Relaxed point defects in AgPS (Pbcn)

Each is one defect in a periodic cell, named by the atoms that it adds and removes. Nearby atoms may have rearranged, and its site needn't be the most stable one. Unless it was free, the lattice is the bulk crystal's, which may come from another functional.

P in place of one Ag atom (Ag31P33S32, charge +2), loosely relaxed in r2SCAN:
96
Lattice="0 -13.305 0 0 -6.6525 -12.1984 12.3206 -6.6525 0" pbc="T T T"
S 8.12 -18.261 -12.179
S 8.064 -11.588 -12.161
S 4.235 -14.911 -12.15
S 10.394 -14.923 -12.092
P 0.048 -12.233 -11.878
P 6.126 -22.182 -11.844
P 0.006 -18.811 -11.838
Ag 1.793 -15.775 -11.807
P 6.185 -15.551 -11.792
Ag 4.347 -12.401 -11.834
Ag 1.823 -9.067 -11.689
Ag 4.436 -19.069 -11.543
Ag 10.278 -22.435 -9.835
Ag 8.135 -19.137 -9.734
Ag 7.828 -12.449 -9.71
Ag 10.585 -15.906 -9.646
P 0.136 -12.416 -9.585
P 6.33 -15.584 -9.51
P 12.108 -12.282 -9.488
P 6.082 -8.9 -9.549
S 4.199 -11.696 -9.271
S 1.93 -8.296 -9.17
S 10.555 -18.392 -9.05
S 4.431 -18.149 -9.142
S 1.599 -15.676 -9.09
S 8.249 -14.872 -9.129
S 8 -21.584 -9.026
S 10.275 -11.568 -9.036
P 6.415 -17.669 -8.766
P 6.105 -10.989 -8.786
P 12.087 -21.158 -8.723
P 1.588 -17.787 -8.726
P 12.312 -14.378 -8.729
Ag 1.813 -10.827 -8.705
Ag 4.377 -7.333 -8.704
Ag 4.674 -14.046 -8.554
Ag 10.543 -17.472 -6.557
Ag 7.951 -14.154 -6.641
S 1.713 -4.913 -6.603
Ag 7.93 -20.809 -6.518
P 6.314 -17.675 -6.492
P 12.261 -14.381 -6.46
P 6.093 -11.014 -6.48
Ag 10.306 -10.755 -6.473
P 12.277 -21.047 -6.435
S 4.24 -15.022 -6.221
S 1.926 -11.652 -6.206
S 4.203 -8.275 -6.205
S 10.35 -15.008 -5.991
S 7.988 -11.698 -5.986
S 10.361 -21.622 -5.881
S 8.197 -18.33 -5.94
P 12.122 -12.262 -5.827
P 6.193 -15.583 -5.741
P 0.002 -12.272 -5.727
P 6.114 -8.926 -5.701
Ag 4.592 -5.865 -5.658
Ag 4.339 -12.513 -5.643
Ag 1.783 -9.164 -5.641
Ag 1.822 -15.754 -5.525
Ag 10.559 -15.801 -3.478
P 6.181 -15.575 -3.467
Ag 7.946 -12.472 -3.454
P 0.053 -5.572 -3.52
Ag 7.962 -19.135 -3.449
P 0.015 -12.255 -3.427
Ag 10.537 -9.131 -3.381
P 6.138 -8.921 -3.402
S 1.988 -8.33 -3.17
S 4.236 -5.025 -3.23
S 1.947 -14.97 -3.089
S 4.229 -11.657 -3.137
S 8.11 -14.967 -2.972
S 10.462 -11.641 -2.97
S 8.08 -8.313 -2.954
S 10.419 -18.28 -2.936
P 0.067 -7.686 -2.751
P 6.154 -17.661 -2.715
P 6.147 -11.004 -2.655
Ag 1.85 -4.167 -2.698
P 0.025 -14.324 -2.622
Ag 4.411 -14.129 -2.624
Ag 1.826 -10.814 -2.621
Ag 4.379 -7.47 -2.462
Ag 10.514 -17.378 -0.479
Ag 7.889 -14.08 -0.517
Ag 10.569 -10.747 -0.46
P 0.036 -7.65 -0.452
Ag 7.944 -7.436 -0.478
P 6.173 -10.985 -0.368
P 6.135 -4.314 -0.428
P 0.002 -0.986 -0.327
S 1.947 -4.878 -0.153
S 4.221 -14.846 -0.107
S 1.948 -11.622 -0.066
S 10.399 -14.873 -0.029

P in place of one Ag atom (Ag31P33S32, charge -2), loosely relaxed in r2SCAN:
96
Lattice="0 -13.305 0 0 -6.6525 -12.1984 12.3206 -6.6525 0" pbc="T T T"
S 4.204 -15.047 -12.174
S 8.063 -11.64 -12.155
S 8.047 -18.366 -12.087
S 10.382 -21.592 -12.033
P 12.263 -25.65 -11.881
P 6.109 -22.242 -11.797
P 6.162 -15.605 -11.788
P 0.001 -12.247 -11.788
Ag 1.774 -9.112 -11.759
Ag 4.325 -12.524 -11.706
Ag 4.285 -19.016 -11.516
Ag 1.498 -16.095 -11.418
Ag 11.255 -22.726 -9.803
Ag 10.578 -15.57 -9.689
Ag 7.839 -12.421 -9.686
P 12.245 -12.195 -9.551
Ag 8.048 -19.238 -9.511
P 12.238 -18.7 -9.499
P 6.228 -15.626 -9.483
S 2.027 -14.187 -9.468
P 6.133 -8.894 -9.506
P 1.197 -17.338 -9.155
S 4.227 -11.697 -9.175
S 1.985 -8.254 -9.25
S 8.123 -21.738 -9.137
S 4.287 -18.145 -9.091
S 10.297 -18.047 -9.127
S 8.11 -14.866 -9.062
S 10.26 -11.815 -9.057
P 0.101 -14.127 -8.796
P 6.121 -10.984 -8.762
P 6.281 -17.723 -8.736
Ag 1.817 -10.717 -8.678
P 0.069 -7.627 -8.744
Ag 4.373 -7.343 -8.737
Ag 4.413 -14.276 -8.563
Ag 7.965 -20.835 -6.702
Ag 10.665 -10.837 -6.661
Ag 10.545 -17.519 -6.579
P 0.067 -14.335 -6.538
Ag 7.98 -14.138 -6.528
P 6.181 -11.027 -6.471
P 0.027 -7.719 -6.466
P 6.242 -17.711 -6.447
S 10.438 -21.651 -6.167
S 1.952 -11.629 -6.184
S 4.26 -8.302 -6.196
S 4.264 -14.998 -6.1
S 1.999 -5.077 -6.115
S 10.414 -15.013 -6.012
S 8.113 -11.632 -6.024
S 8.135 -18.379 -5.929
Ag 1.779 -15.907 -5.724
P 6.205 -15.609 -5.683
Ag 4.378 -12.477 -5.657
P 0.026 -12.284 -5.728
P 6.169 -8.935 -5.715
P 0.075 -5.636 -5.706
Ag 1.828 -9.151 -5.613
Ag 4.425 -5.82 -5.633
Ag 10.526 -9.138 -3.694
Ag 10.556 -15.785 -3.494
Ag 7.947 -12.489 -3.525
Ag 7.942 -19.149 -3.417
P 6.172 -15.607 -3.401
P 0.001 -12.275 -3.448
P 12.296 -12.269 -3.425
P 6.16 -8.949 -3.418
S 1.914 -15.008 -3.2
S 4.229 -11.669 -3.131
S 1.924 -8.306 -3.099
S 4.222 -5.044 -3.121
S 10.4 -18.28 -2.984
S 10.366 -11.606 -3.018
S 8.099 -8.339 -2.963
S 8.102 -14.977 -2.926
P 12.303 -21.041 -2.744
P 6.154 -11.037 -2.651
P 6.133 -17.695 -2.633
P 12.317 -14.333 -2.611
Ag 4.348 -14.162 -2.589
Ag 1.776 -10.781 -2.626
Ag 1.779 -4.177 -2.586
Ag 4.377 -7.526 -2.442
Ag 10.553 -17.406 -0.469
Ag 10.495 -10.921 -0.504
P 12.265 -7.746 -0.462
Ag 7.938 -14.197 -0.419
Ag 7.944 -7.496 -0.437
P 6.115 -4.39 -0.351
S 1.881 -11.9 -0.279
P 6.14 -11.052 -0.343
P 0.014 -7.715 -0.31
S 4.219 -14.883 -0.065
S 1.924 -4.952 -0.078
S 10.34 -8.428 -0.026

P in place of one Ag atom (Ag31P33S32, charge -1, atomic moments summing to 0.6 μB), loosely relaxed in r2SCAN:
96
Lattice="0 -13.305 0 0 -6.6525 -12.1984 12.3206 -6.6525 0" pbc="T T T"
S 4.215 -15.043 -12.189
S 8.063 -18.363 -12.082
S 8.061 -11.643 -12.139
S 10.385 -21.597 -12.012
P 12.27 -25.636 -11.906
P 6.108 -22.237 -11.799
P 6.171 -15.599 -11.794
P -0.001 -12.248 -11.804
Ag 4.332 -12.525 -11.721
Ag 1.783 -9.125 -11.741
Ag 4.338 -19.057 -11.534
Ag 1.566 -16.063 -11.411
Ag 11.257 -22.694 -9.832
Ag 10.553 -15.626 -9.674
Ag 7.847 -12.427 -9.672
P 12.188 -12.275 -9.597
Ag 8.011 -19.233 -9.515
P 12.25 -18.716 -9.512
P 6.229 -15.609 -9.493
S 2.058 -14.254 -9.468
P 6.137 -8.889 -9.508
P 1.097 -17.31 -9.181
S 4.232 -11.688 -9.193
S 1.974 -8.242 -9.248
S 8.128 -21.734 -9.141
S 4.259 -18.147 -9.116
S 10.308 -18.102 -9.115
S 8.122 -14.872 -9.057
S 10.281 -11.766 -9.026
P 0.145 -14.131 -8.794
P 6.124 -10.977 -8.761
P 6.249 -17.706 -8.745
Ag 1.824 -10.718 -8.692
P 0.046 -7.674 -8.737
Ag 4.385 -7.343 -8.715
Ag 4.455 -14.233 -8.544
Ag 7.956 -20.833 -6.71
Ag 10.536 -17.524 -6.57
Ag 10.619 -10.84 -6.554
P 6.223 -17.708 -6.452
P 0.072 -14.332 -6.54
Ag 7.974 -14.146 -6.523
P 6.177 -11.022 -6.472
P 0.018 -7.731 -6.452
S 10.443 -21.635 -6.164
S 1.955 -11.618 -6.195
S 4.258 -8.293 -6.192
S 4.26 -14.989 -6.099
S 1.97 -5.071 -6.139
S 10.406 -15.021 -6.006
S 8.105 -11.645 -6.024
S 8.12 -18.379 -5.947
Ag 1.78 -15.902 -5.732
P 6.199 -15.611 -5.682
P 0.034 -12.275 -5.733
P 6.169 -8.931 -5.715
P 0.06 -5.648 -5.69
Ag 4.377 -12.47 -5.649
Ag 1.836 -9.144 -5.6
Ag 4.396 -5.807 -5.634
Ag 10.53 -9.137 -3.681
Ag 10.543 -15.798 -3.494
Ag 7.945 -12.493 -3.521
Ag 7.944 -19.145 -3.43
P 6.177 -15.61 -3.4
P 0.016 -12.277 -3.45
P 12.292 -12.276 -3.408
P 6.163 -8.946 -3.419
S 1.92 -15.02 -3.206
S 4.233 -11.676 -3.124
S 1.92 -8.307 -3.09
S 4.225 -5.041 -3.124
S 10.413 -18.293 -2.974
S 10.365 -11.605 -3.007
S 8.105 -8.335 -2.971
S 8.106 -14.976 -2.924
P 12.318 -21.039 -2.74
P 6.158 -11.033 -2.65
Ag 1.802 -10.792 -2.655
P 6.139 -17.696 -2.635
P 12.308 -14.349 -2.612
Ag 4.351 -14.17 -2.603
Ag 1.784 -4.187 -2.589
Ag 4.384 -7.517 -2.452
Ag 10.516 -17.409 -0.49
Ag 10.491 -10.901 -0.497
P 12.28 -7.753 -0.456
Ag 7.945 -7.491 -0.463
Ag 7.932 -14.19 -0.424
P 6.116 -4.385 -0.353
P 6.157 -11.047 -0.345
P 0.013 -7.71 -0.321
S 1.889 -11.811 -0.23
S 4.211 -14.892 -0.071
S 1.924 -4.956 -0.079
S 10.353 -8.401 -0.006

P in place of one S atom (Ag32P33S31, charge +1), loosely relaxed in r2SCAN:
96
Lattice="0 -13.305 0 0 -6.6525 -12.1984 12.3206 -6.6525 0" pbc="T T T"
S 10.418 -21.635 -12.102
S 8.097 -18.352 -12.127
S 10.338 -15.058 -12.139
S 8.096 -11.677 -12.133
P 6.155 -22.254 -11.814
P 0.02 -18.953 -11.836
P 6.15 -15.604 -11.817
P 0.023 -12.272 -11.828
Ag 4.275 -19.074 -11.739
Ag 1.698 -16.003 -11.666
Ag 4.396 -12.506 -11.717
Ag 1.794 -9.166 -11.743
Ag 10.553 -22.455 -9.659
Ag 10.537 -15.771 -9.652
Ag 7.957 -19.133 -9.624
Ag 7.957 -12.466 -9.623
P 12.308 -18.89 -9.526
P 6.173 -15.579 -9.521
P 12.294 -12.216 -9.53
P 6.165 -8.927 -9.523
S 1.907 -14.941 -9.297
S 1.924 -8.308 -9.25
S 4.222 -18.277 -9.243
S 4.224 -11.652 -9.23
S 8.103 -21.614 -9.069
S 10.393 -18.246 -9.055
S 8.104 -14.947 -9.062
S 10.386 -11.587 -9.023
P 6.165 -17.674 -8.785
P 0.002 -14.319 -8.767
P 6.158 -11.022 -8.775
P 0.001 -7.679 -8.785
Ag 4.376 -14.132 -8.667
Ag 1.795 -10.78 -8.698
Ag 4.379 -7.452 -8.688
Ag 1.776 -17.398 -8.645
Ag 7.94 -20.794 -6.587
Ag 10.552 -17.448 -6.58
Ag 7.928 -14.149 -6.583
P 12.319 -20.994 -6.451
P 6.167 -17.678 -6.482
P 6.169 -11.022 -6.484
Ag 10.523 -10.783 -6.516
P 0 -7.686 -6.496
S 4.218 -14.944 -6.18
S 1.951 -11.653 -6.221
S 4.241 -8.285 -6.188
S 1.942 -4.973 -6.209
S 10.389 -21.607 -5.995
S 8.093 -18.304 -6.02
S 10.389 -14.963 -6.017
S 8.087 -11.666 -6.022
P 6.139 -15.583 -5.718
P 0.032 -12.242 -5.71
Ag 1.805 -9.175 -5.728
P 6.155 -8.933 -5.716
P 0.014 -5.602 -5.732
Ag 1.778 -15.813 -5.587
Ag 4.393 -12.464 -5.594
Ag 4.382 -5.807 -5.609
Ag 10.55 -15.819 -3.582
Ag 7.933 -19.137 -3.538
Ag 7.944 -12.507 -3.53
Ag 10.541 -9.137 -3.513
P 6.144 -15.589 -3.416
P 0.014 -12.247 -3.367
P 6.167 -8.939 -3.42
P 0.002 -5.608 -3.44
S 1.917 -8.348 -3.217
S 1.928 -14.983 -3.112
S 4.215 -11.62 -3.135
S 4.211 -5.023 -3.121
S 10.412 -18.273 -2.951
S 8.094 -14.991 -2.978
S 10.399 -11.622 -2.993
S 8.102 -8.302 -2.981
P 6.144 -17.687 -2.674
P 6.16 -11.036 -2.679
P 0.016 -7.713 -2.688
P 0.009 -14.347 -2.638
Ag 1.785 -4.156 -2.558
Ag 4.379 -14.092 -2.542
Ag 4.369 -7.505 -2.538
Ag 1.749 -10.707 -2.376
Ag 10.553 -17.446 -0.472
Ag 7.94 -14.17 -0.512
Ag 10.538 -10.861 -0.492
Ag 7.935 -7.51 -0.482
P 6.174 -11.057 -0.373
P 0.029 -7.713 -0.367
P 6.17 -4.391 -0.378
P 12.271 -7.738 -0.345
S 4.24 -14.949 -0.067
P 1.98 -11.658 -0.142
S 4.223 -8.332 -0.056
S 1.953 -4.996 -0.081

P in place of one S atom (Ag32P33S31, charge -1), relaxed in r2SCAN:
96
Lattice="0 -13.305 0 0 -6.6525 -12.1984 12.3206 -6.6525 0" pbc="T T T"
S 10.401 -21.615 -12.128
S 8.087 -18.328 -12.12
S 10.367 -15.011 -12.135
S 8.098 -11.689 -12.139
P 6.165 -22.261 -11.809
Ag 4.248 -19.078 -11.826
P 0.043 -18.911 -11.833
P 6.152 -15.608 -11.807
P 0.005 -12.245 -11.818
Ag 1.788 -9.128 -11.764
Ag 1.709 -15.899 -11.723
Ag 4.377 -12.477 -11.729
Ag 10.557 -22.469 -9.644
Ag 7.964 -19.127 -9.607
Ag 10.532 -15.768 -9.638
Ag 7.967 -12.46 -9.617
P 12.303 -18.904 -9.528
P 6.165 -15.592 -9.513
P 12.295 -12.274 -9.539
P 6.167 -8.937 -9.521
S 4.256 -18.312 -9.242
S 1.932 -14.936 -9.236
S 4.227 -11.641 -9.231
S 1.915 -8.343 -9.236
S 8.104 -21.617 -9.068
S 10.385 -18.254 -9.066
S 8.094 -14.948 -9.053
S 10.375 -11.626 -9.032
P 6.172 -17.68 -8.76
Ag 1.799 -17.457 -8.817
P 0 -14.343 -8.777
P 12.316 -14.348 -8.758
P 6.164 -11.025 -8.773
Ag 4.373 -14.127 -8.689
Ag 1.773 -10.819 -8.667
Ag 4.356 -7.487 -8.702
Ag 7.947 -20.815 -6.568
Ag 10.535 -17.456 -6.555
Ag 7.952 -14.158 -6.553
Ag 10.545 -10.824 -6.551
P 12.302 -21.005 -6.494
P 6.173 -17.682 -6.469
P 6.163 -11.03 -6.483
P 0.001 -7.706 -6.476
S 4.238 -14.963 -6.179
S 1.929 -11.663 -6.183
S 4.236 -8.295 -6.178
S 1.939 -4.975 -6.236
S 10.377 -21.643 -6.021
S 8.091 -18.326 -6.01
S 10.391 -14.972 -5.99
S 8.079 -11.663 -6.012
P 12.31 -18.93 -5.72
P 6.155 -15.592 -5.698
Ag 1.792 -9.176 -5.675
P 6.15 -8.94 -5.71
P 0.027 -5.612 -5.728
Ag 1.777 -15.802 -5.646
Ag 4.369 -12.474 -5.631
Ag 4.354 -5.797 -5.637
Ag 7.96 -19.112 -3.496
Ag 10.555 -15.781 -3.486
Ag 7.971 -12.484 -3.499
Ag 10.548 -9.119 -3.509
P 6.144 -15.583 -3.407
P -0.001 -12.236 -3.435
P 6.168 -8.94 -3.416
P 0.013 -5.602 -3.438
S 4.237 -11.614 -3.164
S 1.928 -8.336 -3.18
S 1.922 -14.976 -3.147
S 4.223 -5.022 -3.122
S 10.394 -18.264 -2.957
S 8.086 -14.972 -2.956
S 10.407 -11.612 -2.985
S 8.098 -8.293 -2.976
P 6.15 -17.679 -2.667
P 0.005 -14.323 -2.66
P 6.169 -11.031 -2.676
P 0.029 -7.681 -2.662
Ag 4.349 -14.095 -2.58
Ag 4.351 -7.522 -2.557
Ag 1.794 -4.151 -2.574
Ag 1.716 -10.798 -2.417
Ag 7.952 -14.162 -0.454
Ag 10.533 -10.822 -0.474
Ag 7.951 -7.536 -0.458
Ag 10.557 -17.463 -0.434
P 6.156 -11.057 -0.375
P 0.019 -7.678 -0.366
P 12.302 -7.683 -0.372
P 6.177 -4.392 -0.376
S 4.258 -14.964 -0.077
P 1.99 -11.59 -0.112
S 1.942 -4.976 -0.075
S 4.235 -8.309 -0.047

S in place of one Ag atom (Ag31P32S33, charge -1), loosely relaxed in r2SCAN:
96
Lattice="0 -13.305 0 0 -6.6525 -12.1984 12.3206 -6.6525 0" pbc="T T T"
S 10.355 -15.043 -12.186
S 10.396 -21.646 -12.056
S 8.065 -18.35 -12.109
S 8.073 -11.655 -12.14
P 12.296 -25.606 -11.935
P 6.132 -22.24 -11.793
P 6.162 -15.605 -11.785
P 0.004 -12.272 -11.788
Ag 1.787 -9.124 -11.752
Ag 4.341 -12.497 -11.716
Ag 1.699 -15.994 -11.583
Ag 4.333 -19.061 -11.537
Ag 10.583 -15.622 -9.662
Ag 7.862 -12.443 -9.661
Ag 10.698 -22.448 -9.553
Ag 8.029 -19.169 -9.573
P 12.193 -12.23 -9.623
P 12.251 -18.801 -9.499
P 6.233 -15.605 -9.484
S 2.019 -14.411 -9.45
P 6.145 -8.902 -9.502
S 1.175 -17.501 -9.232
S 4.223 -11.667 -9.195
S 1.955 -8.251 -9.247
S 8.11 -21.657 -9.072
S 4.273 -18.166 -9.112
S 10.331 -18.098 -9.107
S 8.136 -14.882 -9.06
S 10.285 -11.663 -9.104
P 0.101 -14.221 -8.786
P 6.132 -10.991 -8.763
P 6.249 -17.702 -8.745
Ag 1.785 -10.736 -8.712
P 0.049 -7.626 -8.726
Ag 4.377 -7.358 -8.73
Ag 4.444 -14.19 -8.579
Ag 7.963 -20.828 -6.594
Ag 10.555 -17.512 -6.568
Ag 10.613 -10.861 -6.595
P 6.235 -17.709 -6.456
P 0.08 -14.36 -6.515
Ag 7.984 -14.174 -6.53
P 6.189 -11.034 -6.474
P 0.02 -7.708 -6.445
S 1.967 -11.636 -6.212
S 4.254 -8.314 -6.203
S 10.447 -21.653 -6.127
S 4.264 -14.992 -6.126
S 1.986 -5.049 -6.105
S 10.417 -15.012 -5.99
S 8.112 -11.665 -6.023
S 8.137 -18.359 -5.943
Ag 1.804 -15.886 -5.68
P 6.194 -15.616 -5.684
Ag 4.388 -12.483 -5.661
P 0.046 -12.288 -5.745
P 6.161 -8.947 -5.704
P 0.071 -5.624 -5.684
Ag 1.825 -9.16 -5.618
Ag 4.412 -5.83 -5.645
Ag 10.549 -9.136 -3.641
Ag 7.929 -19.168 -3.451
Ag 10.542 -15.796 -3.468
Ag 7.952 -12.483 -3.509
P 0.013 -12.278 -3.467
P 6.175 -15.606 -3.401
P 12.29 -12.269 -3.399
P 6.155 -8.951 -3.411
S 1.93 -15.018 -3.167
S 4.229 -11.679 -3.138
S 1.922 -8.299 -3.115
S 4.226 -5.021 -3.134
S 10.401 -18.304 -3.022
S 10.367 -11.601 -2.984
S 8.099 -8.349 -2.961
S 8.104 -14.969 -2.931
P 0.009 -14.371 -2.719
P 6.152 -11.04 -2.657
Ag 1.799 -10.785 -2.688
P 6.146 -17.695 -2.645
P 12.315 -14.347 -2.611
Ag 4.358 -14.166 -2.591
Ag 1.782 -4.19 -2.568
Ag 4.376 -7.499 -2.499
Ag 10.527 -17.439 -0.549
Ag 10.52 -10.888 -0.471
Ag 7.935 -7.502 -0.461
Ag 7.962 -14.188 -0.418
P 6.148 -11.045 -0.353
P 12.281 -7.736 -0.433
P 6.136 -4.382 -0.361
S 1.91 -11.8 -0.265
P 0.017 -7.732 -0.321
S 4.233 -14.899 -0.06
S 1.925 -4.967 -0.069
S 4.221 -8.356 -0.011

S in place of one P atom (Ag32P31S33, charge +1), loosely relaxed in r2SCAN:
96
Lattice="0 -13.305 0 0 -6.6525 -12.1984 12.3206 -6.6525 0" pbc="T T T"
S 8.085 -18.317 -12.116
S 10.425 -14.895 -12.145
S 8.099 -11.68 -12.103
S 10.413 -21.609 -12.024
S 0.034 -18.976 -11.95
P 6.159 -22.241 -11.804
P 6.155 -15.588 -11.82
P 0.019 -12.24 -11.813
Ag 4.368 -19.113 -11.734
Ag 1.811 -15.805 -11.734
Ag 4.377 -12.463 -11.722
Ag 1.798 -9.123 -11.705
Ag 10.555 -15.778 -9.66
Ag 7.958 -19.122 -9.602
Ag 7.953 -12.468 -9.602
Ag 10.529 -22.44 -9.535
P 6.173 -15.572 -9.531
P 0.008 -12.244 -9.532
P 6.155 -8.926 -9.516
S 1.944 -14.984 -9.253
P 12.309 -12.226 -9.333
S 4.228 -18.29 -9.247
S 4.226 -11.642 -9.233
S 1.904 -8.283 -9.223
S 8.089 -21.603 -9.059
S 10.404 -18.253 -9.079
S 8.119 -14.954 -9.093
S 10.417 -11.607 -8.942
P 6.164 -17.665 -8.78
P 0.027 -14.337 -8.776
P 6.158 -11.016 -8.772
P 12.302 -14.334 -8.713
Ag 4.379 -14.124 -8.695
Ag 1.797 -10.78 -8.717
Ag 4.367 -7.467 -8.671
Ag 1.824 -17.443 -8.609
Ag 7.887 -20.773 -6.589
Ag 10.535 -17.477 -6.587
Ag 7.953 -14.186 -6.597
P 6.163 -17.671 -6.49
P 0.016 -14.343 -6.503
P 6.166 -11.031 -6.483
P 12.273 -14.376 -6.42
Ag 10.487 -10.758 -6.338
S 4.235 -14.949 -6.187
S 1.959 -11.608 -6.22
S 4.226 -8.305 -6.177
S 1.913 -5.044 -6.164
S 10.379 -21.553 -6.053
S 8.08 -18.307 -6.017
S 8.077 -11.696 -6.02
S 10.361 -15.015 -5.949
P 0.038 -12.255 -5.762
Ag 1.796 -15.842 -5.721
P 6.149 -15.59 -5.715
P 12.298 -12.289 -5.67
P 6.144 -8.944 -5.711
Ag 4.369 -12.466 -5.644
Ag 1.783 -9.152 -5.59
Ag 4.396 -5.822 -5.611
Ag 10.547 -9.175 -3.612
Ag 7.899 -19.182 -3.539
Ag 7.964 -12.487 -3.498
P 0.029 -12.291 -3.484
Ag 10.53 -15.851 -3.444
P 6.167 -15.597 -3.418
P 12.29 -12.267 -3.389
P 6.159 -8.954 -3.427
S 1.963 -15.054 -3.192
S 4.228 -11.683 -3.132
S 1.919 -8.307 -3.122
S 4.232 -5.004 -3.129
S 10.401 -18.388 -3.025
S 8.101 -14.97 -2.955
S 8.105 -8.347 -2.985
S 10.379 -11.611 -2.908
P 0.048 -14.392 -2.772
P 6.167 -17.686 -2.667
P 6.159 -11.042 -2.68
Ag 1.811 -10.802 -2.699
P 12.308 -14.359 -2.64
Ag 4.362 -14.164 -2.587
Ag 4.388 -7.481 -2.586
Ag 1.785 -4.207 -2.561
Ag 10.317 -17.228 -0.796
Ag 7.965 -14.161 -0.453
Ag 7.921 -7.494 -0.533
P 0.032 -1.077 -0.479
P 6.169 -11.025 -0.388
Ag 10.52 -10.77 -0.387
P 0.015 -7.683 -0.355
P 6.178 -4.378 -0.371
S 1.917 -11.625 -0.17
S 4.24 -14.95 -0.076
S 4.236 -8.297 -0.088
S 1.95 -4.953 -0.068

S in place of one P atom (Ag32P31S33, charge -1), loosely relaxed in r2SCAN:
96
Lattice="0 -13.305 0 0 -6.6525 -12.1984 12.3206 -6.6525 0" pbc="T T T"
S 8.132 -18.386 -12.104
S 8.064 -11.696 -12.147
S 10.482 -21.538 -12.033
Ag 4.329 -18.988 -11.999
P 6.131 -22.289 -11.808
Ag 1.638 -16.257 -11.838
P 6.196 -15.591 -11.81
Ag 4.318 -12.538 -11.78
P 0.113 -12.32 -11.793
Ag 1.732 -8.992 -11.658
S 11.241 -12.595 -11.462
Ag 10.516 -15.749 -9.761
Ag 7.992 -19.087 -9.567
Ag 8.02 -12.4 -9.591
Ag 10.522 -22.381 -9.546
P 6.193 -15.555 -9.523
P 0.038 -12.251 -9.503
P 12.143 -12.216 -9.538
P 6.139 -8.936 -9.522
S 4.283 -18.287 -9.325
S 1.926 -14.983 -9.326
S 4.227 -11.648 -9.243
S 1.87 -8.27 -9.164
S 8.071 -21.591 -9.067
S 10.44 -18.233 -9.065
Ag 1.785 -17.506 -8.985
S 8.118 -14.912 -9.041
P 6.176 -17.647 -8.778
S 10.341 -11.499 -8.786
P 6.155 -11.022 -8.771
P 0.049 -14.336 -8.741
P 12.238 -14.335 -8.743
Ag 4.336 -14.155 -8.728
Ag 1.814 -10.774 -8.668
Ag 4.37 -7.429 -8.681
Ag 7.908 -20.766 -6.588
Ag 10.565 -17.463 -6.555
P 6.156 -17.654 -6.488
P 0.034 -14.33 -6.451
P 12.271 -14.345 -6.478
Ag 7.942 -14.164 -6.531
P 6.154 -11.014 -6.482
Ag 10.528 -10.719 -6.271
S 1.91 -4.941 -6.344
S 4.209 -14.942 -6.178
S 1.973 -11.619 -6.169
S 4.238 -8.274 -6.179
S 10.393 -21.522 -6.005
S 8.082 -18.282 -6.026
S 8.067 -11.659 -6.008
S 10.363 -14.977 -5.943
P 6.124 -15.576 -5.696
P 0.046 -12.248 -5.702
Ag 1.78 -9.129 -5.733
P 6.152 -8.926 -5.711
Ag 4.316 -5.759 -5.708
P 0.037 -5.601 -5.725
Ag 4.383 -12.465 -5.601
Ag 1.794 -15.805 -5.502
Ag 7.92 -19.107 -3.539
Ag 7.957 -12.547 -3.528
Ag 10.532 -9.139 -3.521
Ag 10.559 -15.799 -3.44
P 6.11 -15.594 -3.401
P 0.035 -12.229 -3.417
P 6.191 -8.93 -3.415
P 0.061 -5.647 -3.444
S 4.29 -11.585 -3.158
S 1.944 -8.432 -3.185
S 4.208 -5.072 -3.154
S 10.431 -11.672 -3.072
S 10.397 -18.304 -2.98
S 1.902 -14.988 -2.993
S 8.112 -8.265 -2.987
S 8.069 -15.014 -2.949
P 6.119 -17.696 -2.671
P 6.229 -11.017 -2.684
P 0.067 -7.73 -2.652
P 12.296 -20.945 -2.632
Ag 1.816 -4.194 -2.589
Ag 4.368 -14.048 -2.541
Ag 4.339 -7.566 -2.506
Ag 1.762 -10.826 -2.271
Ag 10.437 -17.2 -0.702
Ag 10.575 -11.166 -0.568
Ag 7.925 -14.206 -0.47
P 6.233 -11.041 -0.386
Ag 8.086 -7.574 -0.386
P 6.132 -4.428 -0.372
P 0.135 -7.759 -0.341
P 12.175 -7.603 -0.292
S 4.242 -14.951 -0.061
S 1.946 -11.996 -0.099
S 10.373 -8.738 -0.135
S 4.237 -8.39 -0.022
S 1.974 -4.852 -0.034
